Relaxed crystal structures

Mg(XeF2)2(AsF6)2 (Pbam), relaxed in r2SCAN+rVV10:
{"group": "Pbam", "cell": {"a": 9.13, "b": 13.553, "c": 5.37}, "sites": [["Mg", "2a", 0, 0, 0], ["As", "4h", 0.2328, 0.075, 0.5], ["Xe", "4g", 0.1362, 0.3362, 0], ["F", "4g", -0.0419, 0.2569, 0], ["F", "4g", 0.1731, 0.9198, 0], ["F", "4h", 0.2421, 0.2013, 0.5], ["F", "4h", 0.2945, 0.4494, 0.5], ["F", "8i", 0.0909, 0.0851, 0.2694], ["F", "8i", 0.1388, 0.5657, 0.2681]]}

MgGe2F6 (Pmn21), relaxed in r2SCAN+rVV10:
{"group": "Pmn2_1", "cell": {"a": 5.552, "b": 9.61, "c": 4.751}, "sites": [["Mg", "2a", 0, 0.2476, 0], ["Ge", "2a", 0, 0.5684, 0.4938], ["Ge", "2a", 0, 0.9022, 0.9782], ["F", "2a", 0, 0.0739, 0.7748], ["F", "2a", 0, 0.4234, 0.2281], ["F", "4b", 0.2374, 0.8351, 0.7282], ["F", "4b", 0.2401, 0.6604, 0.2753]]}

MgSiXe4F14 (I4), relaxed in r2SCAN+rVV10:
{"group": "I4", "cell": {"a": 9.673, "c": 7.432}, "sites": [["Mg", "2a", 0, 0, -0.0009], ["Si", "2a", 0, 0, 0.5009], ["F", "2a", 0, 0, 0.2645], ["F", "2a", 0, 0, 0.738], ["F", "8c", -0.0495, 0.1653, 0.5005], ["F", "8c", 0.1411, 0.1508, 0.012], ["Xe", "8c", 0.3279, 0.1479, 0.1554], ["F", "8c", 0.504, 0.1451, 0.2873]]}

MgTiSb2F12 (P3), relaxed in r2SCAN+rVV10:
{"group": "P3", "cell": {"a": 5.361, "c": 9.094}, "sites": [["Ti", "1a", 0, 0, 0], ["Sb", "1b", "1/3", "2/3", 0.2323], ["Sb", "1c", "2/3", "1/3", 0.5004], ["Mg", "1b", "1/3", "2/3", 0.7598], ["F", "3d", 0.3176, 0.2174, 0.118], ["F", "3d", 0.6467, 0.7497, 0.3722], ["F", "3d", 0.988, 0.575, 0.6355], ["F", "3d", 0.0983, 0.3259, 0.881]]}

Mg(XeF2)2(BF4)2 (Fdd2), relaxed in r2SCAN+rVV10:
{"group": "Fdd2", "cell": {"a": 14.709, "b": 15.159, "c": 9.637}, "sites": [["Mg", "8a", 0, 0, -0.0021], ["B", "16b", 0.1617, 0.1467, 0.9888], ["Xe", "16b", 0.9572, 0.1382, 0.3132], ["F", "16b", 0.0732, 0.1075, 0.0048], ["F", "16b", 0.1676, 0.2071, 0.1038], ["F", "16b", 0.2274, 0.0838, 1.0011], ["F", "16b", 0.1656, 0.1929, 0.867], ["F", "16b", 0.9235, 0.0555, 0.1442], ["F", "16b", 0.989, 0.2102, 0.4722]]}

MgSn2F6 (Pmn21), relaxed in r2SCAN+rVV10:
{"group": "Pmn2_1", "cell": {"a": 5.707, "b": 9.867, "c": 4.708}, "sites": [["Mg", "2a", 0, 0.2479, 0], ["Sn", "2a", 0, 0.5662, 0.5523], ["Sn", "2a", 0, 0.901, 0.0281], ["F", "2a", 0, 0.0796, 0.7724], ["F", "2a", 0, 0.4179, 0.2335], ["F", "4b", 0.2435, 0.8313, 0.727], ["F", "4b", 0.25, 0.6594, 0.2734]]}

MgSn2F6 (Pmn21), relaxed in rev-vdW-DF2:
{"group": "Pmn2_1", "cell": {"a": 5.769, "b": 9.982, "c": 4.884}, "sites": [["Mg", "2a", 0, 0.2477, 0], ["Sn", "2a", 0, 0.5637, 0.5429], ["Sn", "2a", 0, 0.8975, 0.0208], ["F", "2a", 0, 0.0797, 0.7794], ["F", "2a", 0, 0.4189, 0.2237], ["F", "4b", 0.244, 0.8287, 0.725], ["F", "4b", 0.2515, 0.6606, 0.2751]]}

MgHfSb2F12 (P3), relaxed in rev-vdW-DF2:
{"group": "P3", "cell": {"a": 5.478, "c": 9.76}, "sites": [["Hf", "1a", 0, 0, 0], ["Sb", "1b", "1/3", "2/3", 0.2506], ["Sb", "1c", "2/3", "1/3", 0.524], ["Mg", "1b", "1/3", "2/3", 0.7653], ["F", "3d", 0.3181, 0.2597, 0.1223], ["F", "3d", 0.6362, 0.6981, 0.3798], ["F", "3d", 0.9948, 0.5877, 0.6482], ["F", "3d", 0.0855, 0.3368, 0.8814]]}

MgSb2(BF4)2F6 (R3), relaxed in r2SCAN+rVV10:
{"group": "R3", "cell": {"a": 5.163, "c": 32.182}, "sites": [["B", "3a", 0, 0, 0], ["B", "3a", 0, 0, 0.2525], ["Sb", "3a", 0, 0, 0.384], ["Sb", "3a", 0, 0, 0.7951], ["Mg", "3a", 0, 0, 0.538], ["F", "3a", 0, 0, 0.9578], ["F", "3a", 0, 0, 0.2943], ["F", "9b", 0.2947, 0.1677, 0.0163], ["F", "9b", 0.6566, 0.7647, 0.0916], ["F", "9b", 0.9915, 0.588, 0.1678], ["F", "9b", 0.0935, 0.2908, 0.2365]]}

Mg2Sb3(BF4)4F9 (P3), relaxed in r2SCAN+rVV10:
{"group": "P3", "cell": {"a": 5.176, "c": 18.494}, "sites": [["B", "1a", 0, 0, 0], ["F", "1a", 0, 0, 0.9264], ["F", "3d", 0.2943, 0.1637, 0.0283], ["Sb", "1b", "1/3", "2/3", 0.0888], ["F", "3d", 0.6598, 0.782, 0.1598], ["Sb", "1c", "2/3", "1/3", 0.2186], ["F", "3d", 0.9894, 0.5601, 0.2892], ["Sb", "1a", 0, 0, 0.3528], ["F", "3d", 0.3251, 0.0747, 0.4214], ["Mg", "1c", "2/3", "1/3", 0.4858], ["F", "3d", 0.4451, 0.4852, 0.5426], ["B", "1b", "1/3", "2/3", 0.5706], ["F", "1b", "1/3", "2/3", 0.6434], ["B", "1a", 0, 0, 0.6901], ["F", "1a", 0, 0, 0.6171], ["F", "3d", 0.2958, 0.1481, 0.7177], ["Mg", "1c", "2/3", "1/3", 0.7772], ["F", "3d", 0.0381, 0.519, 0.8348], ["B", "1b", "1/3", "2/3", 0.8624], ["F", "1b", "1/3", "2/3", 0.9353]]}

MgSb(BF4)2F3 (R3), relaxed in r2SCAN+rVV10:
{"group": "R3", "cell": {"a": 5.044, "c": 25.056}, "sites": [["B", "3a", 0, 0, 0], ["F", "3a", 0, 0, 0.9461], ["F", "9b", 0.7001, 0.8256, 0.0215], ["Sb", "3a", 0, 0, 0.7341], ["F", "9b", 0.3431, 0.2783, 0.1194], ["Mg", "3a", 0, 0, 0.1667], ["F", "9b", 0.2457, 0.8741, 0.2101], ["B", "3a", 0, 0, 0.564], ["F", "3a", 0, 0, 0.6179]]}

MgSbSiF9 (R3c), relaxed in r2SCAN+rVV10:
{"group": "R3c", "cell": {"a": 5.111, "c": 40.012}, "sites": [["Si", "6a", 0, 0, 0], ["Sb", "6a", 0, 0, 0.7197], ["Mg", "6a", 0, 0, 0.1141], ["F", "18b", 0.6946, 0.7977, 0.0243], ["F", "18b", 0.3439, 0.2742, 0.085], ["F", "18b", 0.9053, 0.6935, 0.9755]]}

Mg2Sb3(BF4)4F9 (P3), relaxed in r2SCAN+rVV10:
{"group": "P3", "cell": {"a": 5.115, "c": 19.077}, "sites": [["B", "1a", 0, 0, 0], ["F", "1a", 0, 0, 0.929], ["F", "3d", 0.2974, 0.1668, 0.0277], ["Sb", "1b", "1/3", "2/3", 0.0856], ["F", "3d", 0.6582, 0.7656, 0.1553], ["Sb", "1c", "2/3", "1/3", 0.218], ["F", "3d", 0.9917, 0.596, 0.2848], ["Mg", "1b", "1/3", "2/3", 0.3469], ["F", "3d", 0.092, 0.2927, 0.4022], ["B", "1a", 0, 0, 0.4291], ["F", "1a", 0, 0, 0.4998], ["B", "1c", "2/3", "1/3", 0.5634], ["F", "1c", "2/3", "1/3", 0.4924], ["F", "3d", 0.9626, 0.5082, 0.5914], ["Sb", "1a", 0, 0, 0.6514], ["F", "3d", 0.3236, 0.0665, 0.7191], ["Mg", "1c", "2/3", "1/3", 0.7813], ["F", "3d", 0.4248, 0.4656, 0.8364], ["B", "1b", "1/3", "2/3", 0.8633], ["F", "1b", "1/3", "2/3", 0.934]]}

MgSb(AsF3)(BF4)2F3 (R3), relaxed in rev-vdW-DF2:
{"group": "R3", "cell": {"a": 5.206, "c": 32.897}, "sites": [["B", "3a", 0, 0, 0], ["B", "3a", 0, 0, 0.2521], ["As", "3a", 0, 0, 0.3839], ["Sb", "3a", 0, 0, 0.7959], ["Mg", "3a", 0, 0, 0.5387], ["F", "3a", 0, 0, 0.9583], ["F", "3a", 0, 0, 0.2929], ["F", "9b", 0.2839, 0.2164, 0.0158], ["F", "9b", 0.6332, 0.7154, 0.0852], ["F", "9b", 0.9995, 0.603, 0.1669], ["F", "9b", 0.0868, 0.2896, 0.2358]]}

Mg2Sb3(BF4)4F9 (P1), relaxed in r2SCAN+rVV10:
{"group": "P1", "cell": {"a": 4.969, "b": 5.029, "c": 19.746, "alpha": 89.71, "beta": 86.95, "gamma": 60.5}, "sites": [["Mg", "1a", 0.0001, 0, 0], ["Mg", "1a", 0.4487, 0.2858, 0.575], ["Sb", "1a", 0.3266, 0.3253, 0.1257], ["Sb", "1a", 0.7472, 0.6334, 0.7013], ["Sb", "1a", 0.9986, 0.9046, 0.2741], ["B", "1a", 0.1359, 0.9417, 0.4943], ["B", "1a", 0.3833, 0.3, 0.788], ["B", "1a", 0.694, 0.6628, 0.9175], ["B", "1a", 0.7464, 0.5094, 0.3612], ["F", "1a", 0.0158, 0.2743, 0.0767], ["F", "1a", 0.0263, 0.3043, 0.3163], ["F", "1a", 0.096, 0.5756, 0.6371], ["F", "1a", 0.1602, 0.9346, 0.4263], ["F", "1a", 0.1991, 0.1659, 0.5215], ["F", "1a", 0.212, 0.174, 0.7596], ["F", "1a", 0.2363, 0.9689, 0.1978], ["F", "1a", 0.2377, 0.6628, 0.061], ["F", "1a", 0.2585, 0.6013, 0.7638], ["F", "1a", 0.3486, 0.6542, 0.521], ["F", "1a", 0.376, 0.2913, 0.8564], ["F", "1a", 0.3929, 0.8684, 0.9461], ["F", "1a", 0.4964, 0.9487, 0.635], ["F", "1a", 0.5803, 0.7625, 0.3186], ["F", "1a", 0.5915, 0.3506, 0.374], ["F", "1a", 0.618, 0.0556, 0.0471], ["F", "1a", 0.6318, 0.2467, 0.2417], ["F", "1a", 0.6906, 0.1296, 0.7583], ["F", "1a", 0.6945, 0.6332, 0.8496], ["F", "1a", 0.7208, 0.3524, 0.634], ["F", "1a", 0.7908, 0.378, 0.9496], ["F", "1a", 0.8331, 0.0149, 0.5195], ["F", "1a", 0.8397, 0.594, 0.4159], ["F", "1a", 0.8984, 0.7681, 0.9348], ["F", "1a", 0.9268, 0.6819, 0.1889]]}

BiMgSiF9 (R3c), relaxed in rev-vdW-DF2:
{"group": "R3c", "cell": {"a": 5.101, "c": 42.01}, "sites": [["Si", "6a", 0, 0, 0], ["Bi", "6a", 0, 0, 0.7217], ["Mg", "6a", 0, 0, 0.1152], ["F", "18b", 0.6973, 0.7763, 0.0241], ["F", "18b", 0.328, 0.298, 0.0874], ["F", "18b", 0.9242, 0.6928, 0.9772]]}

Mg3Sb4Si(BF4)4F18 (R3), relaxed in r2SCAN+rVV10:
{"group": "R3", "cell": {"a": 5.122, "c": 77.089}, "sites": [["B", "3a", 0, 0, 0], ["F", "3a", 0, 0, 0.9824], ["F", "9b", 0.2955, 0.1754, 0.0069], ["Sb", "3a", 0, 0, 0.3551], ["F", "9b", 0.6561, 0.7314, 0.0385], ["Mg", "3a", 0, 0, 0.0537], ["F", "9b", 0.77, 0.1294, 0.0683], ["Si", "3a", 0, 0, 0.7477], ["F", "9b", 0.9738, 0.4463, 0.0936], ["Sb", "3a", 0, 0, 0.1078], ["F", "9b", 0.324, 0.2292, 0.1249], ["Sb", "3a", 0, 0, 0.4739], ["F", "9b", 0.6588, 0.7297, 0.157], ["Mg", "3a", 0, 0, 0.1724], ["F", "9b", 0.7588, 0.133, 0.1861], ["B", "3a", 0, 0, 0.8594], ["F", "3a", 0, 0, 0.8769], ["B", "3a", 0, 0, 0.5593], ["F", "3a", 0, 0, 0.5417], ["F", "9b", 0.6289, 0.8416, 0.2329], ["Sb", "3a", 0, 0, 0.9144], ["F", "9b", 0.9904, 0.4013, 0.2645], ["Mg", "3a", 0, 0, 0.6132], ["F", "9b", 0.094, 0.8013, 0.2935], ["B", "3a", 0, 0, 0.3001], ["F", "3a", 0, 0, 0.3176]]}

Mg3GeSb4(BF4)4F18 (R3), relaxed in r2SCAN+rVV10:
{"group": "R3", "cell": {"a": 5.155, "c": 77.212}, "sites": [["B", "3a", 0, 0, 0], ["F", "3a", 0, 0, 0.9824], ["F", "9b", 0.2933, 0.1774, 0.0069], ["Sb", "3a", 0, 0, 0.355], ["F", "9b", 0.655, 0.7292, 0.0383], ["Mg", "3a", 0, 0, 0.0531], ["F", "9b", 0.7558, 0.1031, 0.068], ["Ge", "3a", 0, 0, 0.7482], ["F", "9b", 0.9873, 0.4424, 0.0951], ["Sb", "3a", 0, 0, 0.1092], ["F", "9b", 0.3233, 0.2296, 0.1262], ["Sb", "3a", 0, 0, 0.4749], ["F", "9b", 0.6585, 0.7348, 0.1581], ["Mg", "3a", 0, 0, 0.1734], ["F", "9b", 0.7615, 0.1367, 0.1869], ["B", "3a", 0, 0, 0.8601], ["F", "3a", 0, 0, 0.8776], ["B", "3a", 0, 0, 0.5599], ["F", "3a", 0, 0, 0.5424], ["F", "9b", 0.6271, 0.842, 0.2335], ["Sb", "3a", 0, 0, 0.9149], ["F", "9b", 0.9902, 0.4068, 0.2649], ["Mg", "3a", 0, 0, 0.6135], ["F", "9b", 0.0971, 0.8053, 0.2937], ["B", "3a", 0, 0, 0.3003], ["F", "3a", 0, 0, 0.3178]]}

Mg3GeSb4(BF4)4F18 (R-3), relaxed in r2SCAN+rVV10:
{"group": "R-3", "cell": {"a": 5.061, "c": 77.792}, "sites": [["Mg", "3a", 0, 0, 0], ["Ge", "3b", 0, 0, 0.5], ["F", "18f", 0.344, 0.2867, 0.0148], ["Sb", "6c", 0, 0, 0.698], ["F", "18f", 0.7013, 0.8243, 0.0462], ["B", "6c", 0, 0, 0.053], ["F", "6c", 0, 0, 0.0705], ["B", "6c", 0, 0, 0.7527], ["F", "6c", 0, 0, 0.7352], ["F", "18f", 0.9654, 0.5085, 0.0928], ["Sb", "6c", 0, 0, 0.1076], ["F", "18f", 0.323, 0.0491, 0.1242], ["Mg", "6c", 0, 0, 0.8058], ["F", "18f", 0.3847, 0.4046, 0.1534]]}

Mg3GeSb4(BF4)4F18 (P1), relaxed in r2SCAN+rVV10:
{"group": "P1", "cell": {"a": 5.055, "b": 5.087, "c": 26.444, "alpha": 89.59, "beta": 92.87, "gamma": 60.36}, "sites": [["Mg", "1a", 0, 0, 0], ["Mg", "1a", 0.7614, 0.1235, 0.4249], ["Mg", "1a", 0.1925, 0.4009, 0.687], ["Ge", "1a", 0.8276, 0.0849, 0.6036], ["Sb", "1a", 0.3916, 0.292, 0.0935], ["Sb", "1a", 0.1298, 0.4377, 0.5183], ["Sb", "1a", 0.1481, 0.8341, 0.2033], ["Sb", "1a", 0.5625, 0.7142, 0.7794], ["B", "1a", 0.4056, 0.8014, 0.3656], ["B", "1a", 0.9452, 0.4125, 0.2673], ["B", "1a", 0.2693, 0.3616, 0.8436], ["B", "1a", 0.6492, 0.6867, 0.9397], ["F", "1a", 0.0662, 0.2458, 0.0567], ["F", "1a", 0.1978, 0.2216, 0.2341], ["F", "1a", 0.4379, 0.3921, 0.4697], ["F", "1a", 0.389, 0.8149, 0.3147], ["F", "1a", 0.4911, 0.0099, 0.3857], ["F", "1a", 0.3486, 0.9098, 0.1467], ["F", "1a", 0.2621, 0.6445, 0.0452], ["F", "1a", 0.6261, 0.5067, 0.3849], ["F", "1a", 0.3016, 0.3328, 0.8948], ["F", "1a", 0.368, 0.8773, 0.9616], ["F", "1a", 0.8423, 0.7737, 0.4703], ["F", "1a", 0.7592, 0.6759, 0.2361], ["F", "1a", 0.7997, 0.2511, 0.2764], ["F", "1a", 0.6466, 0.0517, 0.0354], ["F", "1a", 0.7732, 0.1812, 0.1778], ["F", "1a", 0.6091, 0.6767, 0.889], ["F", "1a", 0.0554, 0.1802, 0.4696], ["F", "1a", 0.7709, 0.3939, 0.9633], ["F", "1a", 0.1203, 0.8738, 0.3849], ["F", "1a", 0.0653, 0.4782, 0.3088], ["F", "1a", 0.8553, 0.7923, 0.9519], ["F", "1a", 0.0325, 0.6341, 0.1405], ["F", "1a", 0.5557, 0.2507, 0.8214], ["F", "1a", 0.0851, 0.6661, 0.826], ["F", "1a", 0.1348, 0.1957, 0.8224], ["F", "1a", 0.1318, 0.8707, 0.5633], ["F", "1a", 0.7152, 0.412, 0.563], ["F", "1a", 0.5869, -0.0043, 0.5642], ["F", "1a", 0.0883, 0.1544, 0.6423], ["F", "1a", 0.5243, 0.3221, 0.6431], ["F", "1a", 0.919, 0.759, 0.6435], ["F", "1a", 0.4886, 0.0445, 0.7296], ["F", "1a", 0.2695, 0.6708, 0.7318], ["F", "1a", 0.8621, 0.4528, 0.7302]]}
